Relaxed structures from a DFT study of Co on Si's site in SiC (P63mc)

They can include metastable forms and reference structures, such as a clean host or a free molecule. Learned potentials proposed many of the starting structures, and made any amorphous part.

A periodic cell (C48CoSi47, charge +1), relaxed in r2SCAN:
96
Lattice="0 0 10.0772 9.2335 5.3309 0 0 10.6619 0" pbc="T T T"
Si 4.611 2.665 0.002
Si 3.069 5.336 0.002
Si 6.147 5.332 0.001
Si 1.54 8.004 0
Si 4.615 7.996 0.002
Si 3.081 10.662 -0.001
Si 6.157 10.667 0
Si 9.23 10.672 0
Si 7.688 13.334 0.002
C 0 0.003 1.89
C 1.524 2.662 1.894
C 4.602 2.665 1.891
C 3.067 5.326 1.891
C 6.146 5.329 1.893
C 1.534 8.007 1.889
C 4.617 7.998 1.89
C 7.689 8.003 1.891
C 3.083 10.661 1.889
C 6.156 10.661 1.889
C 9.23 10.675 1.89
C 7.693 13.335 1.891
Si 4.606 4.441 2.529
Si 7.67 4.448 2.539
Si 1.518 4.465 2.54
Si 3.075 7.111 2.53
Si 6.143 7.089 2.539
Co 9.222 7.108 2.508
Si 1.563 9.778 2.539
Si 4.621 9.77 2.527
Si 7.705 9.799 2.538
Si 3.083 12.417 2.54
Si 6.153 12.442 2.531
Si 9.229 12.452 2.528
C 4.612 4.445 4.42
C 7.686 4.441 4.421
C 1.535 4.453 4.421
C 3.075 7.111 4.42
C 6.146 7.108 4.421
C 9.231 7.111 4.404
C 1.543 9.772 4.42
C 4.615 9.776 4.419
C 7.69 9.784 4.421
C 3.081 12.439 4.421
C 6.152 12.443 4.42
C 9.23 12.444 4.419
Si 1.555 2.68 5.029
Si 4.617 2.671 5.047
Si 3.078 5.337 5.047
Si 1.537 7.996 5.046
Si 4.611 8.001 5.047
Si 7.673 8.011 5.029
Si 3.081 10.663 5.05
Si 6.15 10.669 5.047
Si 7.691 13.327 5.048
Si 9.232 15.973 5.028
Si 6.148 5.331 5.051
Si 9.23 10.672 5.05
C 1.53 2.666 6.92
C 4.614 2.669 6.933
C 3.073 5.335 6.933
C 6.15 5.334 6.933
C 9.231 5.341 6.92
C 1.538 8.001 6.932
C 4.614 7.999 6.933
C 7.697 7.997 6.921
C 3.078 10.665 6.932
C 6.154 10.666 6.933
C 9.23 10.668 6.932
C 7.691 13.332 6.934
Si 1.541 0.89 7.549
Si 3.075 3.558 7.555
Si 6.152 3.557 7.563
Si 1.536 6.225 7.563
Si 4.612 6.222 7.564
Si 7.689 6.221 7.55
Si 3.078 8.889 7.562
Si 6.154 8.889 7.555
Si 9.231 8.893 7.551
Si 4.616 11.554 7.563
Si 7.692 11.556 7.563
Si 9.232 14.22 7.553
C 1.541 0.89 9.447
C 7.691 6.221 9.449
C 9.232 8.893 9.449
C 3.07 3.556 9.461
C 6.15 3.558 9.459
C 1.535 6.226 9.457
C 4.613 6.221 9.459
C 3.079 8.889 9.457
C 6.158 8.886 9.459
C 4.616 11.553 9.457
C 7.693 11.557 9.458
C 9.231 14.224 9.458
Si -0.001 0.017 10.054
Si 1.522 2.66 10.056
Si 7.704 7.993 10.055

A periodic cell (C48CoSi47, charge +1, atomic moments summing to 1.7 μB), relaxed in r2SCAN:
96
Lattice="0 0 10.0772 9.2335 5.3309 0 0 10.6619 0" pbc="T T T"
Si 3.072 5.335 0.001
Si 4.615 13.321 -0.001
C 1.56 2.699 1.915
C 0.003 5.329 1.889
C 3.076 5.342 1.888
C 6.139 5.322 1.88
C 1.529 8.005 1.884
C 4.616 7.999 1.881
C 7.664 7.983 1.864
C 6.158 10.647 1.881
C 3.08 10.666 1.885
C 4.612 13.322 1.886
C 7.687 13.312 1.884
C 9.191 15.954 1.882
Co 0.005 1.768 2.502
Si 4.607 4.439 2.523
Si 7.655 4.425 2.522
Si 1.544 4.473 2.547
Si 3.08 7.117 2.525
Si 6.139 7.083 2.521
Si 1.555 9.782 2.527
Si 4.619 9.768 2.521
Si 7.71 9.779 2.534
Si 3.09 12.428 2.539
Si 6.154 12.428 2.526
Si 9.228 12.441 2.524
C 0.035 1.797 4.415
C 4.616 4.444 4.414
C 7.691 4.441 4.411
C 1.547 4.455 4.428
C 0.002 7.109 4.416
C 3.08 7.113 4.415
C 6.152 7.105 4.408
C 1.547 9.773 4.412
C 4.619 9.776 4.413
C 7.698 9.778 4.417
C 3.095 12.44 4.42
C 6.161 12.439 4.415
Si 1.577 2.682 5.038
Si 0.004 5.335 5.049
Si 3.086 5.339 5.047
Si 6.152 5.33 5.041
Si 1.54 7.994 5.042
Si 4.616 8.002 5.04
Si 7.676 8.006 5.02
Si 0.004 10.637 5.022
Si 3.086 10.664 5.045
Si 6.155 10.664 5.042
Si 4.628 13.331 5.045
Si 7.697 13.323 5.042
C 0.002 0.012 6.915
C 1.542 2.667 6.928
C 4.619 2.666 6.93
C 0.002 5.333 6.932
C 3.079 5.334 6.932
C 6.153 5.329 6.924
C 1.54 8 6.927
C 4.617 7.996 6.925
C 7.704 7.992 6.913
C 3.08 10.662 6.928
C 6.158 10.663 6.926
C 7.695 13.329 6.928
Si 7.688 6.216 7.543
Si 0 8.885 7.548
Si 6.155 8.886 7.544
Si 1.545 0.891 7.553
Si 0.005 3.555 7.552
Si 3.082 3.556 7.559
Si 6.155 3.553 7.558
Si 1.54 6.222 7.561
Si 4.617 6.22 7.557
Si 3.08 8.887 7.557
Si 7.696 11.55 7.558
Si 4.62 11.55 7.559
C 7.686 6.209 9.438
C 6.154 8.881 9.445
C 3.074 3.554 9.464
C 1.536 6.221 9.454
C 4.614 6.218 9.45
C 3.077 8.886 9.451
C 9.231 8.882 9.453
C 1.535 11.546 9.452
C 4.617 11.547 9.453
C 7.695 11.547 9.452
C 6.152 14.212 9.451
C 9.228 14.217 9.452
Si 7.693 7.98 10.043
Si 1.526 2.655 10.07
Si -0.001 5.332 10.076
Si 6.144 5.324 10.068
Si 9.222 5.339 10.056
Si 1.538 7.999 10.071
Si 4.612 7.993 10.07
Si 3.079 10.66 10.074
Si 6.157 10.658 10.07
Si 7.687 13.321 10.073

A periodic cell (C48CoSi47, charge -3, atomic moments summing to 1.9 μB), relaxed in r2SCAN:
96
Lattice="0 0 10.0772 9.2335 5.3309 0 0 10.6619 0" pbc="T T T"
Si 4.616 2.673 0.005
Si 0 5.316 0.007
Si 3.084 5.326 0.005
Si 6.171 5.34 0.008
Si 1.531 7.993 0.005
Si 4.618 8.005 0.006
Si 3.065 10.67 0.007
Si 6.149 10.656 0.005
Si 7.703 13.324 0.006
Si 0.001 0.015 0.051
Si 1.53 2.66 0.051
Si 7.708 7.99 0.051
C 1.64 2.723 1.854
C 3.095 5.347 1.887
C 6.162 5.335 1.891
C 1.543 7.968 1.889
C 4.591 8.002 1.889
C 7.591 8.053 1.851
C 3.07 10.664 1.89
C 6.133 10.679 1.889
C 9.231 10.653 1.89
C 4.64 13.334 1.887
C 7.687 13.302 1.889
C 9.231 15.874 1.852
Si 3.057 1.802 2.5
Si 1.551 4.411 2.5
Si 4.623 4.446 2.509
Si 3.076 7.106 2.507
Si 6.172 7.134 2.501
Co 9.228 7.105 2.534
Si 7.676 9.744 2.502
Si 1.505 9.772 2.502
Si 4.604 9.775 2.509
Si 6.153 12.438 2.507
Si 9.229 12.427 2.51
Si 7.725 15.105 2.501
C 3.079 1.777 4.409
C 1.54 4.442 4.409
C 4.616 4.442 4.41
C 7.694 4.441 4.41
C 3.077 7.109 4.409
C 6.154 7.108 4.41
C 1.536 9.771 4.41
C 4.613 9.774 4.412
C 7.692 9.771 4.41
C 6.156 12.438 4.409
C 9.232 12.435 4.412
C 0.002 1.777 4.551
Si 0.001 0.029 5.037
Si 1.515 2.651 5.035
Si 4.612 2.662 5.027
Si 0 5.319 5.026
Si 3.073 5.328 5.027
Si 6.164 5.335 5.028
Si 1.538 8.001 5.027
Si 4.622 7.994 5.027
Si 7.721 7.982 5.037
Si 3.068 10.667 5.026
Si 6.16 10.658 5.026
Si 7.695 13.333 5.027
C 1.557 2.675 6.941
C 3.081 5.335 6.917
C 6.156 5.331 6.923
C 1.539 7.99 6.918
C 4.611 7.998 6.92
C 7.68 8.005 6.943
C 0 10.644 6.943
C 3.074 10.663 6.92
C 6.151 10.665 6.918
C 9.232 10.657 6.921
C 4.622 13.327 6.917
C 7.693 13.321 6.92
Si 1.534 0.893 7.571
Si 0.003 3.546 7.57
Si 3.087 3.558 7.563
Si 6.159 3.555 7.557
Si 1.539 6.215 7.556
Si 4.62 6.221 7.558
Si 7.7 6.222 7.571
Si 0.001 8.878 7.565
Si 3.074 8.887 7.556
Si 6.151 8.889 7.565
Si 7.695 11.545 7.556
Si 4.613 11.552 7.556
C 3.097 3.564 9.434
C 1.543 6.213 9.449
C 0.002 8.87 9.436
C 3.072 8.887 9.45
C 6.144 8.894 9.436
C 7.694 11.544 9.45
C 4.613 11.556 9.449
C 1.542 0.89 9.453
C 0.003 3.555 9.452
C 4.625 6.226 9.452
C 7.698 6.221 9.451
C 6.166 14.219 9.451

A periodic cell (C48CoSi47, charge -2, atomic moments summing to 2.5 μB), relaxed in r2SCAN:
96
Lattice="0 0 10.0772 9.2335 5.3309 0 0 10.6619 0" pbc="T T T"
Si 1.55 2.671 0.026
Si 4.621 2.673 0.003
Si 3.086 5.33 0.004
Si 6.166 5.337 0.007
Si 1.535 7.988 0.004
Si 4.614 8.003 0.004
Si 7.683 8.003 0.026
Si 0 10.648 0.026
Si 9.232 10.65 0.006
Si 3.068 10.666 0.006
Si 6.147 10.662 0.004
Si 7.699 13.321 0.004
C 1.63 2.718 1.854
C 3.092 5.345 1.888
C 6.162 5.335 1.89
C 1.543 7.972 1.888
C 4.594 8.003 1.888
C 7.6 8.049 1.853
C 3.07 10.665 1.889
C 6.137 10.678 1.889
C 9.232 10.653 1.889
C 4.637 13.333 1.888
C 7.689 13.305 1.888
C 9.232 15.885 1.854
Co -0.001 1.776 2.523
Si 3.066 1.796 2.506
Si 1.549 4.422 2.506
Si 4.624 4.447 2.511
Si 3.076 7.107 2.513
Si 6.165 7.128 2.507
Si 1.514 9.771 2.506
Si 4.605 9.778 2.511
Si 7.68 9.753 2.506
Si 6.153 12.439 2.513
Si 9.231 12.426 2.511
Si 7.716 15.102 2.507
C 3.076 1.78 4.411
C 1.54 4.44 4.411
C 4.619 4.444 4.411
C -0.001 7.103 4.411
C 3.077 7.107 4.412
C 6.155 7.111 4.412
C 1.535 9.77 4.411
C 4.612 9.775 4.411
C 7.69 9.771 4.411
C 6.155 12.439 4.412
C 7.697 15.102 4.412
C -0.001 1.776 4.534
Si 0.001 0.025 5.041
Si 1.517 2.652 5.042
Si 4.612 2.664 5.029
Si 0 5.32 5.029
Si 3.074 5.327 5.029
Si 6.165 5.336 5.029
Si 1.538 7.999 5.029
Si 4.62 7.996 5.028
Si 7.717 7.984 5.041
Si 3.069 10.667 5.029
Si 6.158 10.66 5.029
Si 7.696 13.331 5.029
C 1.552 2.672 6.945
C 0 5.326 6.923
C 3.083 5.334 6.92
C 6.16 5.333 6.923
C 1.54 7.99 6.919
C 4.612 7.998 6.919
C 7.681 8.004 6.945
C 0.001 10.645 6.945
C 3.074 10.663 6.924
C 6.151 10.666 6.919
C 4.622 13.329 6.919
C 7.694 13.322 6.919
Si 1.534 0.892 7.568
Si 0.001 3.547 7.568
Si 3.086 3.558 7.559
Si 1.54 6.214 7.554
Si 4.622 6.223 7.555
Si 7.702 6.223 7.568
Si 0.002 8.876 7.559
Si 3.075 8.886 7.555
Si 6.149 8.889 7.559
Si 7.694 11.546 7.555
Si 4.614 11.553 7.554
Si 6.161 14.217 7.555
C 3.097 3.565 9.438
C 1.542 6.21 9.449
C 4.624 6.225 9.45
C 0.002 8.863 9.438
C 3.071 8.886 9.45
C 6.138 8.896 9.438
C 7.693 11.543 9.45
C 4.612 11.557 9.449
C 6.165 14.219 9.45
C 1.537 0.89 9.458
C 0.001 3.55 9.457
C 7.7 6.222 9.458

A periodic cell (C48CoSi47, atomic moments summing to 0.8 μB), relaxed in r2SCAN:
96
Lattice="0 0 10.0772 9.2335 5.3309 0 0 10.6619 0" pbc="T T T"
Si 1.529 2.66 0.011
Si -0.001 5.326 0.003
Si 3.074 5.332 0.005
Si 4.613 7.995 0
Si 3.073 10.663 0.003
Si 4.615 13.322 0.005
Si 7.691 13.324 0
C 1.583 2.697 1.916
C 0.004 5.33 1.891
C 3.077 5.344 1.89
C 6.138 5.319 1.885
C 1.528 8.006 1.887
C 4.607 7.998 1.886
C 7.65 7.973 1.872
C 6.157 10.648 1.887
C 3.077 10.666 1.891
C 4.624 13.319 1.89
C 7.688 13.314 1.886
C 9.186 15.96 1.871
Co 0.009 1.777 2.49
Si 4.606 4.436 2.519
Si 7.669 4.433 2.517
Si 1.545 4.454 2.534
Si 3.073 7.117 2.521
Si 6.14 7.088 2.518
Si 1.534 9.79 2.523
Si 4.614 9.768 2.519
Si 7.709 9.762 2.523
Si 3.086 12.438 2.534
Si 6.158 12.428 2.521
Si 9.227 12.44 2.519
C 0.028 1.795 4.421
C 4.615 4.442 4.415
C 7.691 4.44 4.41
C 1.548 4.457 4.422
C 0.002 7.109 4.414
C 3.08 7.113 4.415
C 6.152 7.106 4.411
C 1.543 9.774 4.412
C 4.619 9.775 4.414
C 7.697 9.777 4.413
C 3.093 12.44 4.422
C 6.16 12.438 4.415
Si 1.558 2.678 5.03
Si 0.005 5.334 5.042
Si 3.083 5.338 5.042
Si 6.155 5.33 5.037
Si 1.542 7.998 5.037
Si 4.619 7.999 5.037
Si 7.696 8 5.017
Si 0.003 10.662 5.016
Si 3.082 10.665 5.042
Si 6.158 10.663 5.037
Si 4.624 13.328 5.042
Si 7.698 13.327 5.037
C 0.001 0.005 6.916
C 1.545 2.668 6.926
C 0.002 5.332 6.928
C 3.08 5.333 6.93
C 6.153 5.329 6.923
C 1.541 7.998 6.924
C 4.618 7.996 6.925
C 7.699 7.995 6.916
C 3.08 10.662 6.928
C 6.159 10.662 6.925
C 4.621 13.327 6.93
C 7.696 13.328 6.925
Si 7.693 6.218 7.545
Si 0.002 8.885 7.55
Si 1.541 0.892 7.554
Si 0.005 3.553 7.553
Si 3.081 3.555 7.56
Si 1.541 6.222 7.56
Si 4.618 6.22 7.559
Si 3.08 8.886 7.559
Si 6.158 8.885 7.55
Si 4.62 11.55 7.56
Si 7.698 11.551 7.559
Si 6.158 14.215 7.559
C 7.686 6.214 9.436
C 6.154 8.881 9.447
C 9.23 14.214 9.446
C 1.533 0.888 9.452
C 3.078 3.553 9.459
C 1.537 6.22 9.455
C 4.615 6.218 9.453
C 3.076 8.887 9.454
C 9.231 8.88 9.451
C 4.617 11.547 9.455
C 7.696 11.547 9.453
C 6.154 14.213 9.453
Si 6.149 5.327 10.075
Si 9.219 5.335 10.067
Si 1.535 7.999 10.076
Si 7.693 7.981 10.066
Si 6.157 10.656 10.076

A periodic cell (C48CoSi47, atomic moments summing to 2.5 μB), relaxed in r2SCAN:
96
Lattice="0 0 10.0772 9.2335 5.3309 0 0 10.6619 0" pbc="T T T"
Si 1.54 8 0
Si 3.075 10.665 0
Si 7.693 13.327 0.001
C 1.586 2.712 1.847
C 7.653 8.005 1.848
C 0.006 5.334 1.886
C 3.079 5.341 1.884
C 6.146 5.322 1.883
C 1.536 8.001 1.889
C 4.613 8.001 1.886
C 3.075 10.668 1.889
C 6.154 10.657 1.884
C 4.616 13.324 1.884
C 7.69 13.318 1.889
C 9.205 15.947 1.875
Co 0.014 1.788 2.532
Si 3.072 1.783 2.525
Si 1.544 4.448 2.521
Si 4.61 4.441 2.517
Si 7.676 4.436 2.524
Si 3.081 7.111 2.522
Si 6.152 7.091 2.516
Si 1.544 9.781 2.537
Si 4.615 9.773 2.52
Si 7.709 9.778 2.525
Si 6.155 12.436 2.522
Si 9.231 12.44 2.521
C 1.54 4.441 4.414
C 4.613 4.438 4.411
C 0 7.105 4.415
C 3.077 7.107 4.413
C 6.151 7.102 4.409
C 1.536 9.771 4.424
C 4.615 9.772 4.414
C 7.697 9.765 4.416
C 3.08 12.437 4.415
C 6.157 12.434 4.413
C 7.688 15.095 4.415
C 0.006 1.758 4.485
Si 1.541 2.661 5.037
Si 0.003 5.327 5.039
Si 3.076 5.329 5.036
Si 6.152 5.325 5.037
Si 1.539 7.993 5.042
Si 4.615 7.995 5.037
Si 7.689 7.984 5.04
Si 3.077 10.663 5.043
Si 6.156 10.658 5.037
Si 4.618 13.323 5.036
Si 7.694 13.322 5.041
Si 9.225 15.981 5.052
C 1.545 2.668 6.93
C 0.001 5.331 6.925
C 3.08 5.334 6.922
C 6.153 5.328 6.923
C 1.54 7.995 6.929
C 4.616 7.997 6.924
C 7.693 7.995 6.932
C -0.001 10.653 6.941
C 3.079 10.662 6.929
C 6.157 10.661 6.924
C 4.622 13.325 6.922
C 7.697 13.324 6.928
Si 3.085 3.557 7.549
Si 1.54 0.89 7.558
Si 0.004 3.554 7.553
Si 1.542 6.218 7.556
Si 4.617 6.22 7.554
Si 7.692 6.214 7.553
Si 0.002 8.88 7.562
Si 3.078 8.886 7.558
Si 6.153 8.886 7.553
Si 7.696 11.548 7.557
Si 4.618 11.551 7.556
Si 6.158 14.213 7.555
C 0 3.559 9.446
C 3.092 3.565 9.435
C 4.619 6.224 9.449
C 7.69 6.22 9.443
C 6.152 8.89 9.445
C 1.538 0.893 9.454
C 1.54 6.222 9.452
C 0.001 8.883 9.457
C 3.078 8.888 9.453
C 4.617 11.552 9.452
C 7.696 11.552 9.452
C 6.159 14.217 9.45
Si 1.545 2.679 10.062
Si 4.616 2.668 10.073
Si 0 5.333 10.074
Si 3.08 5.334 10.073
Si 6.153 5.33 10.072
Si 9.224 5.342 10.069
Si 4.617 7.998 10.075
Si 7.696 7.994 10.056
Si 6.156 10.663 10.073

A periodic cell (C92CoSi91, charge -1, atomic moments summing to 1.7 μB), relaxed in r2SCAN:
184
Lattice="1.5389 7.9964 10.0772 10.7724 7.9964 0 -9.2335 10.6619 0" pbc="T T T"
Si 1.535 2.677 0.019
Si 0 5.327 0.002
Si 3.081 5.332 0.003
Si 6.157 5.332 0.002
Si -4.622 7.998 0.002
Si -1.542 7.994 0.004
Si 1.538 7.994 0.005
Si 4.617 7.998 0.001
Si 7.695 7.997 0.001
Si 10.758 8.006 0.012
Si -6.168 10.669 0.009
Si -3.084 10.663 0.005
Si -0.003 10.659 0.004
Si 3.075 10.662 0.004
Si 6.157 10.664 0
Si -4.62 13.332 0.005
Si -1.541 13.326 0.005
Si 1.538 13.328 0.004
Si 4.616 13.329 0.005
Si -0.001 15.992 0.006
Si 3.072 15.998 0.006
C 9.188 10.668 1.83
C 1.6 2.733 1.866
C 0.006 5.336 1.887
C 3.091 5.355 1.891
C -4.622 7.997 1.89
C -1.542 7.995 1.891
C 1.54 7.998 1.892
C 4.617 8.004 1.889
C 7.684 7.987 1.886
C -6.168 10.671 1.896
C -3.084 10.661 1.893
C -0.004 10.66 1.894
C 3.075 10.661 1.893
C 6.151 10.662 1.889
C -4.608 13.33 1.894
C -1.54 13.321 1.894
C 1.539 13.325 1.894
C 4.617 13.327 1.892
C 7.696 13.325 1.887
C -3.078 15.993 1.89
C -0.013 15.976 1.894
C 3.072 15.997 1.894
C 1.492 18.6 1.871
Si -1.52 4.422 2.512
Si 1.552 4.445 2.52
Si -3.08 7.105 2.519
Si 0 7.105 2.519
Si 3.084 7.115 2.521
Si 6.154 7.109 2.519
Si -4.631 9.779 2.52
Si -1.546 9.771 2.521
Si 1.536 9.772 2.522
Si 4.619 9.776 2.521
Si 7.71 9.764 2.511
Co 10.78 9.777 2.525
Si -3.081 12.439 2.521
Si -0.002 12.438 2.522
Si 3.078 12.439 2.523
Si 6.16 12.435 2.52
Si -6.173 12.46 2.525
Si -4.617 15.108 2.52
Si -1.544 15.098 2.522
Si 1.532 15.106 2.523
Si 4.612 15.107 2.522
Si -0.011 17.764 2.526
Si 3.054 17.791 2.532
C 1.543 4.445 4.419
C 0 7.108 4.413
C 3.078 7.11 4.416
C -4.62 9.773 4.415
C -1.54 9.773 4.415
C 1.539 9.774 4.415
C 4.618 9.774 4.415
C 7.699 9.769 4.41
C -6.152 12.441 4.422
C -3.078 12.438 4.416
C -0.001 12.439 4.417
C 3.078 12.438 4.417
C 6.158 12.436 4.414
C 9.239 12.43 4.409
C -4.618 15.105 4.417
C -1.542 15.104 4.417
C 1.537 15.104 4.419
C 4.616 15.103 4.415
C 7.694 15.101 4.413
C -3.082 17.77 4.416
C -0.005 17.765 4.423
C 3.075 17.768 4.425
C 1.561 20.419 4.511
Si 0.003 5.323 5.033
Si -1.539 7.993 5.036
Si 1.539 7.996 5.04
Si 4.615 7.997 5.041
Si 9.257 10.642 5.033
Si -3.082 10.661 5.037
Si 0 10.662 5.039
Si 3.08 10.661 5.042
Si 6.166 10.657 5.035
Si -4.621 13.327 5.04
Si -1.541 13.329 5.039
Si 1.539 13.329 5.04
Si 4.62 13.327 5.037
Si 7.703 13.319 5.034
Si -6.159 15.991 5.04
Si -3.082 15.993 5.039
Si -0.003 15.996 5.042
Si 3.076 15.997 5.04
Si 6.155 15.992 5.037
Si -1.537 18.658 5.037
Si 4.61 18.663 5.038
Si 3.07 21.317 5.046
Si 1.536 18.668 5.051
C 1.538 7.997 6.926
C -3.081 10.661 6.923
C -0.001 10.664 6.924
C 3.08 10.664 6.927
C 6.16 10.661 6.924
C -4.616 13.329 6.932
C -1.539 13.329 6.925
C 1.54 13.33 6.926
C 4.62 13.328 6.924
C 7.697 13.325 6.925
C 10.773 13.326 6.925
C -6.155 15.994 6.93
C -3.081 15.994 6.93
C -0.001 15.991 6.933
C 3.077 15.992 6.932
C 6.156 15.993 6.927
C 9.232 15.992 6.922
C -4.619 18.661 6.93
C -1.542 18.657 6.93
C 4.616 18.658 6.931
C -0.003 21.323 6.938
C 3.089 21.33 6.949
C 1.537 18.644 6.951
Si -0.003 8.884 7.556
Si 3.075 8.888 7.568
Si 7.698 11.548 7.562
Si -1.544 11.552 7.552
Si 1.541 11.553 7.559
Si 4.623 11.551 7.557
Si -3.079 14.216 7.559
Si -0.001 14.215 7.559
Si 3.082 14.215 7.559
Si 6.159 14.215 7.556
Si 9.235 14.214 7.557
Si -7.696 16.881 7.559
Si -4.621 16.885 7.562
Si -1.541 16.881 7.56
Si 1.538 16.878 7.569
Si 4.616 16.882 7.559
Si 7.695 16.881 7.558
Si -3.08 19.548 7.562
Si 0 19.545 7.564
Si 3.075 19.548 7.563
Si 6.154 19.547 7.56
Si 1.541 22.21 7.562
Si 4.617 22.214 7.568
C -1.549 11.556 9.435
C 1.537 11.556 9.444
C 4.624 11.557 9.44
C 10.763 16.881 9.439
C 3.075 24.875 9.448
C 3.07 8.892 9.458
C -3.08 14.218 9.454
C -0.001 14.216 9.453
C 3.079 14.216 9.453
C 6.159 14.219 9.451
C 9.234 14.216 9.451
C -4.621 16.885 9.457
C -1.542 16.881 9.456
C 1.537 16.875 9.463
C 4.615 16.881 9.455
C 7.693 16.883 9.451
C -3.083 19.549 9.458
C -0.004 19.545 9.461
C 3.076 19.545 9.461
C 6.152 19.548 9.456
C -1.539 22.214 9.457
C 1.537 22.21 9.459
C 4.618 22.215 9.463
Si -0.002 10.661 10.064
Si -1.539 13.324 10.075

A periodic cell (C92CoSi91, charge +1), relaxed in r2SCAN:
184
Lattice="1.5389 7.9964 10.0772 10.7724 7.9964 0 -9.2335 10.6619 0" pbc="T T T"
C 1.537 2.664 1.886
C 0 5.339 1.886
C 3.073 5.324 1.886
C -4.611 7.993 1.887
C -1.538 7.999 1.885
C 1.538 8 1.884
C 4.613 7.992 1.886
C 7.686 7.991 1.886
C -6.149 10.656 1.887
C -3.075 10.662 1.885
C 0.002 10.665 1.882
C 3.082 10.664 1.883
C 6.163 10.661 1.886
C 9.235 10.661 1.883
C -4.624 13.326 1.887
C -1.54 13.33 1.883
C 1.54 13.331 1.883
C 4.62 13.33 1.885
C 7.7 13.321 1.886
C -3.083 15.989 1.887
C 0.002 15.998 1.885
C 3.076 15.998 1.885
C 1.537 18.658 1.886
Si -1.524 4.459 2.534
Si 1.524 4.46 2.535
Si -3.071 7.109 2.521
Si 0 7.12 2.518
Si 3.071 7.111 2.52
Si 6.144 7.101 2.52
Si -4.605 9.768 2.521
Si -1.536 9.777 2.516
Si 1.54 9.778 2.514
Si 4.614 9.77 2.52
Si 7.687 9.752 2.534
Co 10.773 9.772 2.502
Si -6.146 12.416 2.535
Si -3.076 12.436 2.52
Si 0.001 12.441 2.515
Si 3.079 12.441 2.515
Si 6.158 12.439 2.521
Si -4.621 15.101 2.522
Si -1.545 15.104 2.52
Si 1.539 15.106 2.519
Si 4.623 15.105 2.521
Si -0.024 17.772 2.534
Si 3.1 17.773 2.534
C 1.541 4.451 4.417
C -0.001 7.11 4.412
C 3.078 7.11 4.412
C -4.616 9.774 4.414
C -1.539 9.774 4.41
C 1.538 9.775 4.408
C 4.616 9.773 4.411
C 7.688 9.77 4.415
C -6.148 12.437 4.417
C -3.076 12.438 4.413
C 0.001 12.44 4.408
C 3.078 12.439 4.409
C 6.156 12.439 4.413
C 9.231 12.447 4.417
C -4.617 15.104 4.414
C -1.54 15.103 4.412
C 1.539 15.104 4.41
C 4.618 15.103 4.413
C 7.694 15.106 4.413
C -3.078 17.768 4.413
C -0.006 17.764 4.416
C 3.084 17.764 4.416
C 1.54 20.435 4.402
Si 0 5.339 5.044
Si -1.541 7.999 5.036
Si 1.539 8 5.033
Si 4.617 7.997 5.036
Si -3.076 10.662 5.038
Si 0 10.663 5.03
Si 3.076 10.663 5.031
Si 6.148 10.664 5.038
Si 9.215 10.673 5.024
Si -4.608 13.329 5.041
Si -1.537 13.325 5.036
Si 1.539 13.326 5.033
Si 4.615 13.326 5.037
Si 7.688 13.334 5.04
Si -6.15 16 5.04
Si -3.077 15.992 5.039
Si -0.002 15.984 5.04
Si 3.079 15.984 5.04
Si 6.155 15.993 5.039
Si 1.539 18.636 5.024
Si -1.544 18.655 5.045
Si 4.622 18.656 5.046
Si 3.097 21.335 5.024
C 1.539 7.997 6.922
C -3.077 10.662 6.927
C 0.001 10.661 6.92
C 3.077 10.662 6.921
C 6.153 10.662 6.925
C -4.614 13.328 6.926
C -1.537 13.327 6.926
C 1.539 13.328 6.921
C 4.616 13.328 6.926
C 7.693 13.33 6.926
C 10.772 13.33 6.929
C -6.154 15.996 6.927
C -3.076 15.993 6.927
C 0 15.991 6.925
C 3.079 15.992 6.925
C 6.155 15.993 6.927
C 9.232 15.992 6.924
C -4.615 18.658 6.924
C -1.539 18.659 6.928
C 1.54 18.663 6.915
C 4.618 18.659 6.928
C 0.003 21.323 6.916
C 3.075 21.324 6.915
Si -0.003 8.884 7.545
Si 3.08 8.884 7.545
Si 1.538 11.553 7.544
Si -1.536 11.549 7.551
Si 4.613 11.55 7.551
Si 7.69 11.553 7.553
Si -3.075 14.216 7.558
Si 0.001 14.215 7.555
Si 3.076 14.215 7.556
Si 6.153 14.217 7.558
Si 9.231 14.218 7.557
Si -7.693 16.885 7.553
Si -4.613 16.882 7.557
Si -1.537 16.88 7.558
Si 1.539 16.878 7.552
Si 4.617 16.881 7.558
Si 7.693 16.881 7.556
Si -3.078 19.547 7.556
Si 0 19.547 7.553
Si 3.08 19.547 7.552
Si 6.158 19.548 7.557
Si 1.539 22.214 7.552
Si 4.621 22.215 7.553
C 3.08 8.883 9.443
C 1.538 11.553 9.442
C 1.539 16.885 9.447
C 10.768 16.879 9.443
C 0 19.549 9.447
C 3.079 19.551 9.447
C -1.541 22.211 9.45
C 1.539 22.215 9.447
C 4.619 22.214 9.448
C -1.535 11.548 9.454
C 4.612 11.549 9.455
C -3.074 14.215 9.452
C 0.001 14.216 9.451
C 3.076 14.216 9.451
C 6.152 14.214 9.453
C 9.231 14.215 9.452
C -4.614 16.881 9.452
C -1.538 16.882 9.451
C 4.617 16.882 9.451
C 7.694 16.88 9.452
C -3.079 19.547 9.451
C 6.16 19.547 9.451
C 3.078 24.881 9.456
Si 3.064 10.654 10.05
Si 1.538 8.011 10.051
Si 0.013 10.654 10.05
Si -1.535 13.328 10.074
Si 1.539 13.332 10.071
Si 4.612 13.328 10.074
Si 7.69 13.326 10.075
Si -3.074 15.992 10.075
Si 0.001 15.995 10.073
Si 3.078 15.996 10.072
Si 6.153 15.992 10.075
Si 9.228 15.99 10.072
Si -4.612 18.656 10.072
Si -1.537 18.659 10.073
Si 1.541 18.661 10.071
Si 4.618 18.66 10.072
Si 7.696 18.655 10.074
Si -3.079 21.321 10.074
Si 0 21.326 10.072
Si 3.079 21.327 10.072
Si 6.16 21.324 10.074
Si 1.536 23.992 10.073
Si 4.62 23.992 10.073
